Relaxed surfaces of TiWN2 (P4/mmm)

Miller indices refer to the conventional cell with roughly a = 3.0 Å, c = 4.3 Å. A slab's termination, or an adsorbate's site, needn't be the most stable one. Unless it was free, the lattice is the bulk crystal's, which may come from another functional.

A (110) slab with H2O added as an adsorbate (2 H, 16 N, 1 O, 8 Ti and 8 W atoms), relaxed in r2SCAN with the first 16 atoms held:
35
Lattice="4.2811 4.2748 0 -4.2811 4.2748 0 0 0 21.1616" pbc="T T F"
N -2.141 2.137 5.936
N 2.141 2.137 5.936
N 0 0 6.056
N 0 4.275 6.056
W 0 2.137 6.287
Ti -2.141 4.275 6.26
Ti 2.141 4.275 6.26
W 0 6.412 6.287
Ti 0 0 8.261
W -2.141 2.137 8.261
N 0 2.137 8.261
W 2.141 2.137 8.261
N -2.141 4.275 8.261
Ti 0 4.275 8.261
N 2.141 4.275 8.261
N 0 6.412 8.261
N 1.909 2.14 10.396
N -4.244 4.275 10.424
Ti -2.118 4.275 10.42
Ti 2.185 4.275 10.406
N 1.909 6.41 10.396
N 0.03 4.275 10.456
W -0.212 2.127 10.609
W -0.212 6.422 10.609
W -1.955 2.126 12.418
W -1.955 6.423 12.418
Ti -4.244 4.275 12.527
Ti 0.06 4.275 12.471
N -2.102 4.275 12.634
N 0.124 2.142 12.737
N 2.161 4.275 12.655
N 0.124 6.407 12.737
O -4.154 4.275 14.78
H 0.681 0.77 14.97
H 0.681 7.779 14.97

A (110) slab (16 N, 8 Ti and 8 W atoms), relaxed in r2SCAN with the first 16 atoms held:
32
Lattice="4.2811 4.2748 0 -4.2811 4.2748 0 0 0 21.1616" pbc="T T F"
N -2.141 2.137 5.936
N 2.141 2.137 5.936
N 0 0 6.056
N 0 4.275 6.056
W 0 2.137 6.287
Ti -2.141 4.275 6.26
Ti 2.141 4.275 6.26
W 0 6.412 6.287
Ti 0 0 8.261
W -2.141 2.137 8.261
N 0 2.137 8.261
W 2.141 2.137 8.261
N -2.141 4.275 8.261
Ti 0 4.275 8.261
N 2.141 4.275 8.261
N 0 6.412 8.261
N 1.898 2.137 10.394
N -4.243 4.275 10.441
Ti -2.102 4.275 10.407
N 0.037 4.275 10.441
Ti 2.178 4.275 10.407
N 1.898 6.412 10.394
W -0.222 2.137 10.594
W -0.222 6.412 10.594
W -1.95 2.136 12.407
W -1.95 6.413 12.407
Ti -4.201 4.275 12.459
Ti 0.077 4.275 12.459
N 0.123 2.137 12.736
N -2.098 4.275 12.668
N 2.183 4.275 12.669
N 0.123 6.412 12.736

A (110) slab with NH3 added as an adsorbate (3 H, 17 N, 8 Ti and 8 W atoms), relaxed in r2SCAN with the first 16 atoms held:
36
Lattice="4.2811 4.2748 0 -4.2811 4.2748 0 0 0 21.1616" pbc="T T F"
N -2.141 2.137 5.936
N 2.141 2.137 5.936
N 0 0 6.056
N 0 4.275 6.056
W 0 2.137 6.287
Ti -2.141 4.275 6.26
Ti 2.141 4.275 6.26
W 0 6.412 6.287
Ti 0 0 8.261
W -2.141 2.137 8.261
N 0 2.137 8.261
W 2.141 2.137 8.261
N -2.141 4.275 8.261
Ti 0 4.275 8.261
N 2.141 4.275 8.261
N 0 6.412 8.261
N 0.031 0.049 10.436
N 1.933 2.06 10.356
Ti -2.099 4.175 10.399
Ti 2.178 4.166 10.422
N 0.028 4.327 10.439
N 1.92 6.341 10.4
W -0.208 2.195 10.597
W -0.223 6.475 10.613
W -1.919 2.139 12.44
Ti -4.2 4.293 12.441
Ti 0.07 4.262 12.447
W -1.977 6.466 12.466
N -2.094 4.28 12.611
N 0.137 2.144 12.741
N 2.183 4.312 12.664
N 0.14 6.423 12.704
N -1.964 6.449 14.7
H 1.349 2.222 15.012
H 2.819 2.968 15.086
H -1.552 5.593 15.062

A (110) slab with NH3 added as an adsorbate (3 H, 17 N, 8 Ti and 8 W atoms), relaxed in r2SCAN with the first 16 atoms held:
36
Lattice="4.2811 4.2748 0 -4.2811 4.2748 0 0 0 21.1616" pbc="T T F"
N -2.141 2.137 5.936
N 2.141 2.137 5.936
N 0 0 6.056
N 0 4.275 6.056
W 0 2.137 6.287
Ti -2.141 4.275 6.26
Ti 2.141 4.275 6.26
W 0 6.412 6.287
Ti 0 0 8.261
W -2.141 2.137 8.261
N 0 2.137 8.261
W 2.141 2.137 8.261
N -2.141 4.275 8.261
Ti 0 4.275 8.261
N 2.141 4.275 8.261
N 0 6.412 8.261
N 1.911 2.142 10.394
N -4.245 4.275 10.419
Ti -2.12 4.275 10.421
Ti 2.191 4.275 10.414
N 1.911 6.407 10.394
N 0.029 4.275 10.458
W -0.212 2.123 10.609
W -0.212 6.426 10.609
W -1.954 2.143 12.422
W -1.954 6.406 12.422
Ti -4.228 4.275 12.548
Ti 0.059 4.275 12.472
N 0.126 2.146 12.723
N -2.096 4.275 12.652
N 2.169 4.275 12.655
N 0.126 6.404 12.723
N -4.199 4.275 14.806
H 0.563 0.825 15.152
H 3.418 4.275 15.177
H 0.563 7.725 15.152

A (110) slab with H2O added as an adsorbate (2 H, 16 N, 1 O, 8 Ti and 8 W atoms), relaxed in r2SCAN with the first 16 atoms held:
35
Lattice="4.2811 4.2748 0 -4.2811 4.2748 0 0 0 21.1616" pbc="T T F"
N -2.141 2.137 5.936
N 2.141 2.137 5.936
N 0 0 6.056
N 0 4.275 6.056
W 0 2.137 6.287
Ti -2.141 4.275 6.26
Ti 2.141 4.275 6.26
W 0 6.412 6.287
Ti 0 0 8.261
W -2.141 2.137 8.261
N 0 2.137 8.261
W 2.141 2.137 8.261
N -2.141 4.275 8.261
Ti 0 4.275 8.261
N 2.141 4.275 8.261
N 0 6.412 8.261
N 0.023 0.049 10.434
N 1.91 2.055 10.395
Ti -2.107 4.161 10.412
Ti 2.176 4.164 10.397
N 0.027 4.324 10.433
N 1.917 6.324 10.372
W -0.223 2.197 10.593
W -0.214 6.469 10.589
W -1.972 2.191 12.429
Ti -4.218 4.259 12.44
Ti 0.069 4.265 12.439
W -1.934 6.413 12.417
N 2.184 4.274 12.634
N 0.131 2.136 12.701
N -2.103 4.303 12.651
N 0.119 6.41 12.758
O -2.067 2.08 14.695
H 2.355 5.406 14.843
H 1.256 6.481 14.806

A (110) slab with C added as an adsorbate (1 C, 16 N, 8 Ti and 8 W atoms), relaxed in r2SCAN with the first 16 atoms held:
33
Lattice="4.2811 4.2748 0 -4.2811 4.2748 0 0 0 21.1616" pbc="T T F"
N -2.141 2.137 5.936
N 2.141 2.137 5.936
N 0 0 6.056
N 0 4.275 6.056
W 0 2.137 6.287
Ti -2.141 4.275 6.26
Ti 2.141 4.275 6.26
W 0 6.412 6.287
Ti 0 0 8.261
W -2.141 2.137 8.261
N 0 2.137 8.261
W 2.141 2.137 8.261
N -2.141 4.275 8.261
Ti 0 4.275 8.261
N 2.141 4.275 8.261
N 0 6.412 8.261
N 1.957 2.16 10.391
Ti -2.095 4.268 10.387
N 0.049 4.289 10.441
Ti 2.185 4.276 10.362
N 1.948 6.404 10.358
N 0.02 0.037 10.458
W -0.257 2.217 10.65
W -0.165 6.394 10.676
W -1.936 6.345 12.439
Ti -4.159 4.222 12.49
N 0.246 2.045 12.609
W -1.922 2.167 12.583
Ti 0.169 4.267 12.589
N 2.234 4.303 12.602
N 0.173 6.381 12.796
N -2.216 4.418 13.291
C -1.346 3.604 13.895

A (110) slab with C added as an adsorbate (1 C, 16 N, 8 Ti and 8 W atoms), relaxed in r2SCAN with the first 16 atoms held:
33
Lattice="4.2811 4.2748 0 -4.2811 4.2748 0 0 0 21.1616" pbc="T T F"
N -2.141 2.137 5.936
N 2.141 2.137 5.936
N 0 0 6.056
N 0 4.275 6.056
W 0 2.137 6.287
Ti -2.141 4.275 6.26
Ti 2.141 4.275 6.26
W 0 6.412 6.287
Ti 0 0 8.261
W -2.141 2.137 8.261
N 0 2.137 8.261
W 2.141 2.137 8.261
N -2.141 4.275 8.261
Ti 0 4.275 8.261
N 2.141 4.275 8.261
N 0 6.412 8.261
N 1.897 2.244 10.364
Ti -2.16 4.408 10.447
Ti 2.125 4.372 10.442
N 1.904 6.504 10.358
N -0.036 4.241 10.474
N 4.242 4.25 10.477
W -0.247 6.36 10.528
W -0.203 2.112 10.623
W 2.131 6.374 12.444
W 2.014 2.161 12.479
N -2.199 4.246 12.549
N -0.048 6.396 12.54
Ti -0.021 0.234 12.555
Ti -0.072 4.04 12.552
N 2.085 4.283 12.555
N -0.749 2.114 13.84
C 0.534 2.139 13.77

A (110) slab with N added as an adsorbate (17 N, 8 Ti and 8 W atoms), relaxed in RPBE with the first 16 atoms held:
33
Lattice="4.32 4.3154 0 -4.32 4.3154 0 0 0 21.22" pbc="T T F"
N 0 2.158 5.93
N 0 6.473 5.93
N -2.16 4.315 6.034
N 2.16 4.315 6.034
Ti 0 0 6.261
W -2.16 2.158 6.286
W 2.16 2.158 6.286
Ti 0 4.315 6.261
N 0 0 8.28
N -2.16 2.158 8.28
W 0 2.158 8.28
N 2.16 2.158 8.28
Ti -2.16 4.315 8.28
N 0 4.315 8.28
Ti 2.16 4.315 8.28
W 0 6.473 8.28
N 0 2.158 10.428
N 0 6.473 10.407
Ti 0 0.054 10.516
N -2.16 4.315 10.477
Ti 0 4.262 10.516
N 2.16 4.315 10.477
W -2.108 2.158 10.671
W 2.108 2.158 10.671
W 0 6.473 12.424
Ti -2.16 4.315 12.536
Ti 2.16 4.315 12.536
N 0 0.042 12.666
N 0 4.273 12.666
N -2.105 2.158 12.786
N 2.105 2.158 12.786
W 0 2.158 13.314
N 0 2.158 15.001

A (110) slab (16 N, 8 Ti and 8 W atoms), relaxed in RPBE with the first 16 atoms held:
32
Lattice="4.32 4.3154 0 -4.32 4.3154 0 0 0 21.22" pbc="T T F"
N 0 2.158 5.93
N 0 6.473 5.93
N -2.16 4.315 6.034
N 2.16 4.315 6.034
Ti 0 0 6.261
W -2.16 2.158 6.286
W 2.16 2.158 6.286
Ti 0 4.315 6.261
N 0 0 8.28
N -2.16 2.158 8.28
W 0 2.158 8.28
N 2.16 2.158 8.28
Ti -2.16 4.315 8.28
N 0 4.315 8.28
Ti 2.16 4.315 8.28
W 0 6.473 8.28
N 0 2.158 10.262
N -2.16 4.315 10.543
N 2.16 4.315 10.543
N 0 6.473 10.511
Ti 0 0.068 10.618
Ti 0 4.247 10.618
W -1.999 2.158 10.819
W 1.999 2.158 10.819
W 0 6.473 12.574
Ti -2.16 4.315 12.652
Ti 2.16 4.315 12.652
W 0 2.158 12.834
N 0 0.001 12.908
N 0 4.314 12.908
N -2.154 2.158 12.982
N 2.154 2.158 12.982

A (110) slab with F added as an adsorbate (1 F, 16 N, 8 Ti and 8 W atoms), relaxed in r2SCAN with the first 16 atoms held:
33
Lattice="4.2811 4.2748 0 -4.2811 4.2748 0 0 0 21.1616" pbc="T T F"
N -2.141 2.137 5.936
N 2.141 2.137 5.936
N 0 0 6.056
N 0 4.275 6.056
W 0 2.137 6.287
Ti -2.141 4.275 6.26
Ti 2.141 4.275 6.26
W 0 6.412 6.287
Ti 0 0 8.261
W -2.141 2.137 8.261
N 0 2.137 8.261
W 2.141 2.137 8.261
N -2.141 4.275 8.261
Ti 0 4.275 8.261
N 2.141 4.275 8.261
N 0 6.412 8.261
N 2.141 2.137 10.334
N 0 0 10.45
N -2.141 2.137 10.392
N 0 4.275 10.45
Ti 2.141 4.236 10.465
Ti -2.141 4.313 10.465
W 0.062 2.137 10.685
W -0.062 6.412 10.685
W -2.141 2.137 12.412
Ti 0 0 12.509
Ti 0 4.275 12.509
W 2.141 2.137 12.626
N -2.141 4.257 12.637
N 2.141 4.293 12.637
N -0.026 2.137 12.812
N 0.026 6.412 12.812
F 2.141 2.137 14.536

A (110) slab with F added as an adsorbate (1 F, 16 N, 8 Ti and 8 W atoms), relaxed in r2SCAN with the first 16 atoms held:
33
Lattice="4.2811 4.2748 0 -4.2811 4.2748 0 0 0 21.1616" pbc="T T F"
N -2.141 2.137 5.936
N 2.141 2.137 5.936
N 0 0 6.056
N 0 4.275 6.056
W 0 2.137 6.287
Ti -2.141 4.275 6.26
Ti 2.141 4.275 6.26
W 0 6.412 6.287
Ti 0 0 8.261
W -2.141 2.137 8.261
N 0 2.137 8.261
W 2.141 2.137 8.261
N -2.141 4.275 8.261
Ti 0 4.275 8.261
N 2.141 4.275 8.261
N 0 6.412 8.261
N -2.141 2.137 10.38
N 2.141 2.137 10.38
Ti -2.188 4.275 10.428
Ti 2.188 4.275 10.428
N 0 0 10.491
N 0 4.275 10.45
W 0 2.115 10.644
W 0 6.435 10.644
W -2.141 2.137 12.411
W 2.141 2.137 12.411
Ti 0 4.275 12.477
N -2.14 4.275 12.589
N 2.14 4.275 12.589
Ti 0 0 12.83
N 0 2.167 12.797
N 0 6.382 12.797
F 0 0 14.629

A (110) slab (16 N, 8 Ti and 8 W atoms), relaxed in r2SCAN with the first 16 atoms held:
32
Lattice="4.2811 4.2748 0 -4.2811 4.2748 0 0 0 21.1616" pbc="T T F"
N -2.141 2.137 5.936
N 2.141 2.137 5.936
N 0 0 6.056
N 0 4.275 6.056
W 0 2.137 6.287
Ti -2.141 4.275 6.26
Ti 2.141 4.275 6.26
W 0 6.412 6.287
Ti 0 0 8.261
W -2.141 2.137 8.261
N 0 2.137 8.261
W 2.141 2.137 8.261
N -2.141 4.275 8.261
Ti 0 4.275 8.261
N 2.141 4.275 8.261
N 0 6.412 8.261
N 0 0 10.445
N -2.141 2.137 10.389
N 2.141 2.137 10.389
Ti -2.141 4.275 10.45
N 0 4.275 10.445
Ti 2.141 4.275 10.45
W 0 2.137 10.634
W 0 6.412 10.634
W -2.141 2.137 12.426
W 2.141 2.137 12.426
Ti 0 0 12.488
Ti 0 4.275 12.488
N -2.141 4.275 12.665
N 2.141 4.275 12.665
N 0 2.137 12.838
N 0 6.412 12.838

A (110) slab with Cl added as an adsorbate (1 Cl, 16 N, 8 Ti and 8 W atoms), relaxed in r2SCAN with the first 16 atoms held:
33
Lattice="4.2811 4.2748 0 -4.2811 4.2748 0 0 0 21.1616" pbc="T T F"
N -2.141 2.137 5.936
N 2.141 2.137 5.936
N 0 0 6.056
N 0 4.275 6.056
W 0 2.137 6.287
Ti -2.141 4.275 6.26
Ti 2.141 4.275 6.26
W 0 6.412 6.287
Ti 0 0 8.261
W -2.141 2.137 8.261
N 0 2.137 8.261
W 2.141 2.137 8.261
N -2.141 4.275 8.261
Ti 0 4.275 8.261
N 2.141 4.275 8.261
N 0 6.412 8.261
N -2.141 2.137 10.325
N 2.141 2.137 10.401
N 0 0 10.456
Ti -2.141 4.226 10.471
N 0 4.275 10.456
Ti 2.141 4.323 10.471
W -0.068 2.137 10.692
W 0.068 6.412 10.692
W 2.141 2.137 12.421
Ti 0 0 12.522
Ti 0 4.275 12.522
W -2.141 2.137 12.639
N -2.141 4.297 12.63
N 2.141 4.253 12.63
N 0.021 2.137 12.804
N -0.021 6.412 12.804
Cl -2.141 2.137 14.994

A (110) slab with Cl added as an adsorbate (1 Cl, 16 N, 8 Ti and 8 W atoms), relaxed in r2SCAN with the first 16 atoms held:
33
Lattice="4.2811 4.2748 0 -4.2811 4.2748 0 0 0 21.1616" pbc="T T F"
N -2.141 2.137 5.936
N 2.141 2.137 5.936
N 0 0 6.056
N 0 4.275 6.056
W 0 2.137 6.287
Ti -2.141 4.275 6.26
Ti 2.141 4.275 6.26
W 0 6.412 6.287
Ti 0 0 8.261
W -2.141 2.137 8.261
N 0 2.137 8.261
W 2.141 2.137 8.261
N -2.141 4.275 8.261
Ti 0 4.275 8.261
N 2.141 4.275 8.261
N 0 6.412 8.261
N -0.026 0.061 10.436
N -1.923 2.062 10.385
Ti 2.109 4.149 10.407
Ti -2.187 4.174 10.404
N -0.025 4.316 10.436
N -1.945 6.324 10.362
W 0.238 2.199 10.626
W 0.179 6.472 10.599
W 1.922 6.416 12.389
W 1.937 2.188 12.547
Ti -0.078 4.248 12.465
Ti 4.217 4.279 12.465
N -2.204 4.266 12.562
N 2.08 4.316 12.59
N -0.194 2.136 12.674
N -0.153 6.413 12.671
Cl 1.872 2.171 14.923

A (110) slab with Cl added as an adsorbate (1 Cl, 16 N, 8 Ti and 8 W atoms), relaxed in r2SCAN with the first 16 atoms held:
33
Lattice="4.2811 4.2748 0 -4.2811 4.2748 0 0 0 21.1616" pbc="T T F"
N -2.141 2.137 5.936
N 2.141 2.137 5.936
N 0 0 6.056
N 0 4.275 6.056
W 0 2.137 6.287
Ti -2.141 4.275 6.26
Ti 2.141 4.275 6.26
W 0 6.412 6.287
Ti 0 0 8.261
W -2.141 2.137 8.261
N 0 2.137 8.261
W 2.141 2.137 8.261
N -2.141 4.275 8.261
Ti 0 4.275 8.261
N 2.141 4.275 8.261
N 0 6.412 8.261
N -1.918 2.035 10.389
Ti -2.192 4.145 10.384
Ti 2.125 4.135 10.414
N -0.015 4.304 10.435
N -1.911 6.294 10.39
N -0.025 0.03 10.45
W 0.207 2.158 10.598
W 0.205 6.469 10.595
W 1.922 2.153 12.396
Ti -0.068 4.274 12.442
W 1.92 6.442 12.395
N -2.172 4.283 12.562
N 2.074 4.284 12.57
N -0.158 2.159 12.67
Ti 4.246 4.262 12.709
N -0.162 6.393 12.675
Cl -4.243 4.266 15.015
